Relaxed crystal structures

Pd7SnP2 (I4/mmm), relaxed in r2SCAN:
{"group": "I4/mmm", "cell": {"a": 3.988, "c": 19.552}, "sites": [["Pd", "2a", 0, 0, 0], ["Pd", "4d", 0, 0.5, 0.25], ["Pd", "8g", 0, 0.5, 0.1062], ["Sn", "2b", 0, 0, 0.5], ["P", "4e", 0, 0, 0.1738]]}
